Relaxed structures: Pnma MoGe2(001) on Fm-3m TaN(100)

4 cells of MoGe2(001) on 9 of TaN(100), with [010] along [01-3]; the film is strained by +2.5% and −3.3% in the plane and +0.4% along its normal. The learned potential PET-MAD placed the film on the substrate, for up to three pairs of terminations. DFT then relaxed up to 6 Å on each side of the interface, with the rest of the substrate held and the rest of the film rigid, and the same atoms of each slab alone.

The interface (48 Ge, 24 Mo, 54 N and 54 Ta atoms), relaxed in r2SCAN+rVV10:
180
Lattice="3.1032 6.2063 0 -12.4126 3.1032 0 0 0 38.4" pbc="T T F"
N -9.587 3.003 6.514
N -6.484 3.003 6.514
N -3.381 3.003 6.514
N -0.277 3.003 6.514
N -9.587 6.106 6.514
N -6.484 6.106 6.514
N -3.381 6.106 6.514
N -0.277 6.106 6.514
N 2.826 6.106 6.514
Ta -4.934 1.448 6.875
Ta -1.831 1.448 6.875
Ta -11.14 4.551 6.875
Ta -8.037 4.551 6.875
Ta -4.934 4.551 6.875
Ta -1.831 4.551 6.875
Ta 1.272 4.551 6.875
Ta -8.037 7.654 6.875
Ta -4.934 7.654 6.875
Ta -9.547 3.025 8.801
Ta -6.444 3.025 8.801
Ta -3.341 3.025 8.801
Ta -0.238 3.025 8.801
Ta -9.547 6.128 8.801
Ta -6.444 6.128 8.801
Ta -3.341 6.128 8.801
Ta -0.238 6.128 8.801
Ta 2.865 6.128 8.801
N -4.892 1.476 9.052
N -1.789 1.476 9.052
N -11.098 4.58 9.052
N -7.995 4.58 9.052
N -4.892 4.579 9.052
N -1.789 4.579 9.052
N 1.314 4.579 9.052
N -7.995 7.683 9.052
N -4.892 7.683 9.052
N -9.61 3.011 11.055
N -6.507 3.011 11.055
N -3.404 3.011 11.055
N -0.301 3.011 11.055
N -9.61 6.114 11.055
N -6.507 6.114 11.055
N -3.404 6.114 11.055
N -0.301 6.114 11.055
N 2.802 6.114 11.055
Ta -4.947 1.462 11.267
Ta -1.844 1.462 11.267
Ta -11.154 4.565 11.267
Ta -8.05 4.565 11.267
Ta -4.947 4.565 11.267
Ta -1.844 4.565 11.267
Ta 1.259 4.565 11.267
Ta -8.05 7.668 11.267
Ta -4.947 7.668 11.267
Ta -9.565 3.134 13.227
Ta -0.179 6.174 13.245
Ta -3.309 2.875 13.251
Ta -6.414 3.045 13.26
Ta -0.187 3.137 13.252
Ta -9.533 6.135 13.262
Ta -6.335 6.143 13.291
Ta 2.905 6.135 13.276
Ta -3.477 6.17 13.276
N -1.859 4.616 13.388
N -4.952 1.42 13.519
N -1.656 1.498 13.53
N -4.804 4.449 13.459
N -11.138 4.641 13.545
N -7.93 4.616 13.526
N -7.937 7.679 13.483
N -4.917 7.831 13.532
N 1.377 4.616 13.586
N -0.254 6.017 15.421
N -9.49 2.988 15.462
N -6.603 6.113 15.488
N 2.891 6.135 15.538
N -3.26 6.165 15.486
N -9.49 6.256 15.545
N -0.291 2.986 15.566
N -3.302 3.091 15.555
Ta -1.8 4.576 15.569
Ta -4.926 4.747 15.608
Ta -1.848 1.341 15.71
Ta -4.746 1.507 15.723
N -6.419 3.049 15.699
Ta -11.005 4.625 15.728
Ta -8.168 4.592 15.714
Ta -4.878 7.544 15.695
Ta -7.935 7.805 15.717
Ta 1.298 4.529 15.848
N -1.876 4.653 17.575
Ta -9.578 3.125 17.68
N -4.712 4.658 17.672
Ta -0.194 6.141 17.659
Ta -6.228 6.156 17.677
N -1.992 7.467 17.744
N -1.635 1.473 17.838
Ta -0.1 3.027 17.826
N -11.313 4.417 17.806
N -7.841 4.651 17.805
N -8.055 7.7 17.832
Ta -3.43 2.994 17.904
N -4.766 7.751 17.854
Ta -6.294 3.048 18.049
N 1.478 4.708 18.032
Ta -9.651 6.057 18.124
Ta -3.378 6.151 18.503
Ta 2.881 6.162 18.637
Ge -3.951 0.987 20.047
Mo -7.1 4.744 20.008
Ge -7.758 7.28 19.966
Mo -5.264 7.939 19.997
Mo -1.522 1.695 20.11
Ge -9.529 4.138 20.093
Ge -2.305 4.135 20.066
Mo 0.183 4.792 20.091
Mo -4.305 3.196 21.336
Mo -11.373 3.168 21.421
Mo -9.728 6.322 21.351
Mo -2.777 6.295 21.356
Ge -5.266 5.747 21.599
Ge -6.776 2.683 21.726
Ge 0.21 2.662 21.748
Ge 1.737 5.773 21.814
Ge -7.626 5.128 22.518
Ge -0.655 5.118 22.545
Ge -6.07 8.216 22.512
Ge -2.202 2.033 22.563
Ge -4.489 1.317 23.205
Ge -9.91 4.4 23.208
Ge -2.948 4.403 23.201
Ge -8.351 7.495 23.219
Ge 0.113 0.691 24.026
Ge -5.326 3.801 24.011
Ge 1.667 3.785 24.027
Ge -3.775 6.897 24.001
Mo -7.804 3.217 24.335
Mo -6.249 6.314 24.339
Mo -0.817 3.219 24.352
Mo 0.724 6.321 24.352
Mo -5.089 1.672 25.69
Mo -10.52 4.775 25.69
Mo -3.538 4.775 25.69
Mo -8.968 7.878 25.69
Ge -2.602 2.23 26.029
Ge -8.033 5.333 26.029
Ge -1.051 5.333 26.029
Ge -6.481 8.436 26.029
Ge -7.189 2.848 26.823
Ge -0.207 2.848 26.823
Ge -5.638 5.951 26.823
Ge 1.344 5.951 26.823
Ge -11.899 3.571 27.51
Ge -4.916 3.571 27.51
Ge -10.347 6.674 27.51
Ge -3.365 6.674 27.51
Ge -4.079 1.095 28.339
Ge -9.509 4.199 28.339
Ge -2.527 4.199 28.339
Ge -7.958 7.302 28.339
Mo -1.59 1.651 28.655
Mo -7.021 4.754 28.655
Mo -0.038 4.754 28.655
Mo -5.469 7.857 28.655
Mo -11.252 3.197 29.963
Mo -4.27 3.197 29.963
Mo -9.701 6.3 29.963
Mo -2.718 6.3 29.963
Ge -6.742 2.594 30.217
Ge 0.24 2.594 30.217
Ge -5.191 5.697 30.217
Ge 1.791 5.697 30.217
Ge -2.176 2.079 31.231
Ge -7.606 5.183 31.231
Ge -0.624 5.183 31.231
Ge -6.054 8.286 31.231
Ge -4.556 1.353 31.966
Ge -9.987 4.457 31.966
Ge -3.005 4.457 31.966
Ge -8.435 7.56 31.966

The slab of Fm-3m TaN(100) alone (54 N and 54 Ta atoms), relaxed in r2SCAN+rVV10:
108
Lattice="3.1032 6.2063 0 -12.4126 3.1032 0 0 0 25.6" pbc="T T F"
N -9.587 3.003 7.037
N -6.484 3.003 7.037
N -3.381 3.003 7.037
N -0.277 3.003 7.037
N -9.587 6.106 7.037
N -6.484 6.106 7.037
N -3.381 6.106 7.037
N -0.277 6.106 7.037
N 2.826 6.106 7.037
Ta -4.934 1.448 7.398
Ta -1.831 1.448 7.398
Ta -11.14 4.551 7.398
Ta -8.037 4.551 7.398
Ta -4.934 4.551 7.398
Ta -1.831 4.551 7.398
Ta 1.272 4.551 7.398
Ta -8.037 7.654 7.398
Ta -4.934 7.654 7.398
Ta -9.547 3.025 9.324
Ta -6.444 3.025 9.324
Ta -3.341 3.025 9.324
Ta -0.238 3.025 9.324
Ta -9.547 6.128 9.324
Ta -6.444 6.128 9.324
Ta -3.341 6.128 9.324
Ta -0.238 6.128 9.324
Ta 2.865 6.128 9.324
N -4.892 1.476 9.575
N -1.789 1.476 9.575
N -11.098 4.58 9.575
N -7.995 4.58 9.575
N -4.892 4.579 9.575
N -1.789 4.579 9.575
N 1.314 4.579 9.575
N -7.995 7.683 9.575
N -4.892 7.683 9.575
N -9.61 3.011 11.579
N -6.507 3.011 11.579
N -3.404 3.011 11.579
N -0.301 3.011 11.579
N -9.61 6.114 11.579
N -6.507 6.114 11.579
N -3.404 6.114 11.579
N -0.301 6.114 11.579
N 2.802 6.114 11.579
Ta -4.947 1.462 11.79
Ta -1.844 1.462 11.79
Ta -11.154 4.565 11.79
Ta -8.05 4.565 11.79
Ta -4.947 4.565 11.79
Ta -1.844 4.565 11.79
Ta 1.259 4.565 11.79
Ta -8.05 7.668 11.79
Ta -4.947 7.668 11.79
Ta -0.02 0.139 13.755
Ta -9.325 3.24 13.754
Ta -6.22 3.236 13.754
Ta -3.123 3.244 13.756
Ta -0.014 3.239 13.753
Ta -9.324 6.34 13.756
Ta -6.226 6.347 13.753
Ta -3.118 6.342 13.756
Ta -0.014 6.341 13.754
N -4.676 1.681 14.05
N -1.578 1.688 14.046
N -10.882 4.783 14.048
N -7.779 4.785 14.047
N -4.682 4.791 14.047
N -1.571 4.783 14.047
N 1.529 4.785 14.048
N -7.784 7.894 14.048
N -4.675 7.887 14.046
N -0.114 0.06 16.031
N -9.402 3.17 16.03
N -6.307 3.156 16.028
N -3.211 3.175 16.033
N -0.097 3.16 16.026
N -9.406 6.266 16.033
N -6.317 6.276 16.027
N -3.2 6.262 16.032
N -0.095 6.271 16.029
Ta -4.752 1.614 16.249
Ta -1.651 1.624 16.247
Ta -10.968 4.714 16.247
Ta -7.848 4.717 16.249
Ta -4.766 4.724 16.246
Ta -1.645 4.717 16.248
Ta 1.446 4.713 16.249
Ta -7.854 7.832 16.248
Ta -4.759 7.816 16.247
Ta -0.042 0.103 18.179
Ta -9.356 3.22 18.179
Ta -6.251 3.209 18.178
Ta -3.155 3.209 18.18
Ta -0.04 3.216 18.178
Ta -9.358 6.316 18.178
Ta -6.259 6.312 18.179
Ta -3.138 6.32 18.179
Ta -0.056 6.317 18.178
N -4.704 1.663 18.578
N -1.6 1.659 18.555
N -10.913 4.764 18.568
N -7.808 4.76 18.568
N -4.703 4.77 18.559
N -1.604 4.754 18.567
N 1.501 4.769 18.565
N -7.805 7.866 18.569
N -4.708 7.863 18.556

The strained slab of Pnma MoGe2(001) alone (48 Ge and 24 Mo atoms), relaxed in r2SCAN+rVV10:
72
Lattice="3.1032 6.2063 0 -12.4126 3.1032 0 0 0 25.6" pbc="T T F"
Ge -7.941 7.255 6.75
Ge -4.041 1.04 6.753
Ge -2.491 4.144 6.753
Ge -9.491 4.151 6.751
Mo -1.701 1.76 7.064
Mo -7.146 4.867 7.053
Mo -0.15 4.861 7.064
Mo -5.595 7.968 7.053
Mo -11.289 3.188 8.273
Mo -4.302 3.186 8.268
Mo -9.737 6.29 8.273
Mo -2.75 6.289 8.268
Ge -6.787 2.655 8.468
Ge 0.188 2.66 8.518
Ge -5.234 5.758 8.467
Ge 1.74 5.763 8.513
Ge -7.617 5.113 9.449
Ge -6.066 8.216 9.449
Ge -2.199 2.013 9.452
Ge -0.646 5.118 9.452
Ge -4.504 1.302 10.104
Ge -9.926 4.401 10.104
Ge -2.952 4.404 10.104
Ge -8.374 7.504 10.104
Ge 0.092 0.675 10.865
Ge -5.344 3.782 10.861
Ge 1.644 3.779 10.865
Ge -3.793 6.885 10.861
Mo -7.826 3.218 11.257
Mo -0.841 3.216 11.251
Mo -6.275 6.321 11.257
Mo 0.71 6.319 11.252
Mo -5.117 1.669 12.582
Mo -10.548 4.772 12.582
Mo -3.566 4.772 12.582
Mo -8.996 7.875 12.582
Ge -2.63 2.227 12.921
Ge -8.061 5.33 12.921
Ge -1.079 5.33 12.921
Ge -6.509 8.433 12.921
Ge -7.217 2.845 13.715
Ge -0.235 2.845 13.715
Ge -5.666 5.948 13.715
Ge 1.316 5.948 13.715
Ge -11.926 3.568 14.401
Ge -4.944 3.568 14.401
Ge -10.375 6.671 14.401
Ge -3.393 6.671 14.401
Ge -4.107 1.092 15.231
Ge -9.537 4.195 15.231
Ge -2.555 4.195 15.231
Ge -7.986 7.299 15.231
Mo -1.618 1.648 15.546
Mo -7.049 4.751 15.546
Mo -0.066 4.751 15.546
Mo -5.497 7.854 15.546
Mo -11.28 3.194 16.855
Mo -4.298 3.194 16.855
Mo -9.729 6.297 16.855
Mo -2.746 6.297 16.855
Ge -6.77 2.591 17.109
Ge 0.212 2.591 17.109
Ge -5.219 5.694 17.109
Ge 1.763 5.694 17.109
Ge -2.204 2.076 18.123
Ge -7.634 5.18 18.123
Ge -0.652 5.18 18.123
Ge -6.082 8.283 18.123
Ge -4.584 1.35 18.858
Ge -10.015 4.454 18.858
Ge -3.033 4.454 18.858
Ge -8.463 7.557 18.858

The interface (48 Ge, 24 Mo, 54 N and 54 Ta atoms), relaxed in r2SCAN+rVV10:
180
Lattice="3.1032 6.2063 0 -12.4126 3.1032 0 0 0 40.32" pbc="T T F"
N -9.587 3.003 7.316
N -6.484 3.003 7.316
N -3.381 3.003 7.316
N -0.277 3.003 7.316
N -9.587 6.106 7.316
N -6.484 6.106 7.316
N -3.381 6.106 7.316
N -0.277 6.106 7.316
N 2.826 6.106 7.316
Ta -4.934 1.448 7.677
Ta -1.831 1.448 7.677
Ta -11.14 4.551 7.677
Ta -8.037 4.551 7.677
Ta -4.934 4.551 7.677
Ta -1.831 4.551 7.677
Ta 1.272 4.551 7.677
Ta -8.037 7.654 7.677
Ta -4.934 7.654 7.677
Ta -9.547 3.025 9.602
Ta -6.444 3.025 9.602
Ta -3.341 3.025 9.602
Ta -0.238 3.025 9.602
Ta -9.547 6.128 9.602
Ta -6.444 6.128 9.602
Ta -3.341 6.128 9.602
Ta -0.238 6.128 9.602
Ta 2.865 6.128 9.602
N -4.892 1.476 9.854
N -1.789 1.476 9.854
N -11.098 4.58 9.854
N -7.995 4.58 9.854
N -4.892 4.579 9.854
N -1.789 4.579 9.854
N 1.314 4.579 9.854
N -7.995 7.683 9.854
N -4.892 7.683 9.854
N -9.61 3.011 11.857
N -6.507 3.011 11.857
N -3.404 3.011 11.857
N -0.301 3.011 11.857
N -9.61 6.114 11.857
N -6.507 6.114 11.857
N -3.404 6.114 11.857
N -0.301 6.114 11.857
N 2.802 6.114 11.857
Ta -4.947 1.462 12.068
Ta -1.844 1.462 12.068
Ta -11.154 4.565 12.068
Ta -8.05 4.565 12.068
Ta -4.947 4.565 12.068
Ta -1.844 4.565 12.068
Ta 1.259 4.565 12.068
Ta -8.05 7.668 12.068
Ta -4.947 7.668 12.068
Ta -0.157 6.146 14.03
Ta -6.355 6.185 14.036
Ta -6.322 3.031 14.064
Ta -3.36 2.991 14.057
Ta -0.115 3.047 14.059
Ta -9.532 3.055 14.059
Ta -9.526 6.131 14.057
Ta -3.314 6.145 14.061
Ta 2.966 6.181 14.06
N -1.712 1.512 14.296
N -7.914 4.583 14.27
N -1.747 4.561 14.264
N 1.409 4.641 14.322
N -7.961 7.676 14.338
N -4.822 7.751 14.325
N -4.852 1.424 14.382
N -11.034 4.595 14.422
N -4.834 4.609 14.353
N -6.336 6.059 16.231
N -0.262 2.987 16.335
N -9.472 3.097 16.292
N -3.304 3.129 16.273
N -0.123 6.168 16.258
N -6.445 2.988 16.422
N -3.276 6.137 16.405
N 2.883 6.103 16.446
N -9.512 6.188 16.372
Ta -1.857 1.562 16.535
Ta -7.955 4.678 16.506
Ta -1.671 4.665 16.505
Ta -4.785 1.47 16.627
Ta -4.864 4.521 16.64
Ta 1.265 4.506 16.553
Ta -4.931 7.608 16.566
Ta -7.818 7.66 16.556
Ta -11.108 4.571 16.664
N -1.695 1.433 18.645
Ta -9.499 3.003 18.604
Ta -3.203 3.006 18.611
N -7.938 4.474 18.621
N -1.747 4.533 18.61
Ta -9.553 6.1 18.553
Ta -6.553 6.101 18.613
Ta -0.336 6.114 18.577
Ta -6.193 3.047 18.734
Ta 0.007 2.961 18.708
N 1.4 4.672 18.654
Ta -3.536 6.167 18.687
Ta 2.977 6.211 18.696
N -4.862 7.766 18.715
N -8.049 7.68 18.757
N -4.914 1.412 18.87
N -10.949 4.533 18.947
N -4.848 4.606 18.854
Ge -2.364 2.909 21.11
Ge -9.129 2.862 21.159
Ge -7.233 5.942 21.151
Ge -0.419 5.943 21.164
Ge 0.366 3.322 21.533
Ge -0.794 0.204 21.583
Ge -6.407 3.371 21.58
Ge -4.581 6.468 21.622
Ge -9.272 7.039 22.644
Ge -3.92 4.001 22.746
Ge -10.82 3.896 22.774
Ge -2.24 7.004 22.794
Mo -2.874 1.354 23.027
Mo -8.328 4.52 22.984
Mo -1.397 4.491 23.025
Mo -6.751 7.582 23.038
Mo -5.698 2.98 24.227
Mo 1.282 2.97 24.182
Mo 2.841 6.06 24.233
Mo -4.134 6.096 24.274
Ge -8.158 2.409 24.694
Ge -1.177 2.396 24.686
Ge -6.606 5.499 24.695
Ge 0.372 5.47 24.681
Ge -3.589 1.78 25.439
Ge -9.031 4.894 25.427
Ge -7.477 7.986 25.449
Ge -2.044 4.886 25.457
Ge -11.295 4.16 26.084
Ge -4.309 4.155 26.099
Ge -9.746 7.254 26.079
Ge -2.747 7.268 26.105
Ge -1.263 0.427 26.907
Ge -6.693 3.53 26.907
Ge 0.289 3.53 26.907
Ge -5.142 6.634 26.907
Mo -9.181 2.971 27.247
Mo -2.198 2.971 27.247
Mo -7.629 6.074 27.247
Mo -0.647 6.074 27.247
Mo 0.526 1.417 28.558
Mo -4.904 4.52 28.558
Mo 2.078 4.52 28.558
Mo -3.353 7.623 28.558
Ge -3.957 1.965 28.996
Ge -9.387 5.068 28.996
Ge -2.405 5.068 28.996
Ge -7.836 8.171 28.996
Ge -8.511 2.569 29.732
Ge -1.529 2.569 29.732
Ge -6.959 5.672 29.732
Ge 0.023 5.672 29.732
Ge -6.181 3.27 30.449
Ge 0.801 3.27 30.449
Ge -4.63 6.373 30.449
Ge 2.352 6.374 30.449
Mo -2.935 1.374 31.547
Mo -8.365 4.478 31.547
Mo -1.383 4.477 31.547
Mo -6.814 7.581 31.547
Ge -10.811 3.893 31.732
Ge -3.829 3.893 31.732
Ge -9.259 6.996 31.732
Ge -2.277 6.996 31.732
Mo -5.84 3.053 32.926
Mo 1.142 3.053 32.926
Mo -4.289 6.156 32.926
Mo 2.693 6.156 32.926
Ge -8.179 2.345 33.088
Ge -1.197 2.345 33.088
Ge -6.627 5.449 33.088
Ge 0.355 5.449 33.088

The strained slab of Pnma MoGe2(001) alone (48 Ge and 24 Mo atoms), relaxed in r2SCAN+rVV10:
72
Lattice="3.1032 6.2063 0 -12.4126 3.1032 0 0 0 25.6" pbc="T T F"
Ge -8.889 2.837 6.607
Ge -1.907 2.837 6.607
Ge -7.338 5.94 6.607
Ge -0.356 5.94 6.607
Ge -1.041 0.502 7.468
Ge -6.472 3.605 7.468
Ge 0.51 3.605 7.468
Ge -4.92 6.708 7.468
Ge -10.763 3.862 8.516
Ge -3.781 3.862 8.515
Ge -9.211 6.965 8.516
Ge -2.229 6.965 8.516
Mo -2.946 1.44 8.82
Mo -8.376 4.543 8.82
Mo -1.394 4.543 8.82
Mo -6.825 7.646 8.82
Mo -5.716 3 9.982
Mo 1.266 3 9.982
Mo -4.165 6.103 9.982
Mo 2.817 6.103 9.982
Ge -8.189 2.441 10.435
Ge -1.206 2.441 10.435
Ge -6.637 5.544 10.435
Ge 0.345 5.544 10.435
Ge -3.621 1.811 11.223
Ge -9.052 4.914 11.223
Ge -2.07 4.914 11.223
Ge -7.5 8.017 11.223
Ge -11.324 4.185 11.851
Ge -4.342 4.185 11.851
Ge -9.772 7.288 11.851
Ge -2.79 7.288 11.851
Ge -1.291 0.456 12.679
Ge -6.721 3.56 12.679
Ge 0.261 3.56 12.679
Ge -5.17 6.663 12.679
Mo -9.209 3 13.018
Mo -2.226 3 13.018
Mo -7.657 6.103 13.018
Mo -0.675 6.103 13.018
Mo 0.498 1.446 14.33
Mo -4.932 4.549 14.33
Mo 2.05 4.549 14.33
Mo -3.381 7.652 14.33
Ge -3.985 1.994 14.767
Ge -9.415 5.097 14.767
Ge -2.433 5.097 14.767
Ge -7.864 8.2 14.767
Ge -8.539 2.598 15.504
Ge -1.557 2.598 15.504
Ge -6.987 5.701 15.504
Ge -0.005 5.701 15.504
Ge -0.779 0.196 16.22
Ge -6.209 3.299 16.22
Ge 0.773 3.299 16.22
Ge -4.658 6.403 16.22
Mo -2.963 1.403 17.318
Mo -8.393 4.507 17.318
Mo -1.411 4.507 17.318
Mo -6.842 7.61 17.318
Ge -10.839 3.922 17.503
Ge -3.857 3.922 17.503
Ge -9.287 7.025 17.503
Ge -2.305 7.025 17.503
Mo -5.868 3.082 18.697
Mo 1.114 3.082 18.697
Mo -4.317 6.185 18.697
Mo 2.665 6.185 18.697
Ge -8.207 2.374 18.86
Ge -1.225 2.374 18.86
Ge -6.655 5.478 18.86
Ge 0.327 5.478 18.86
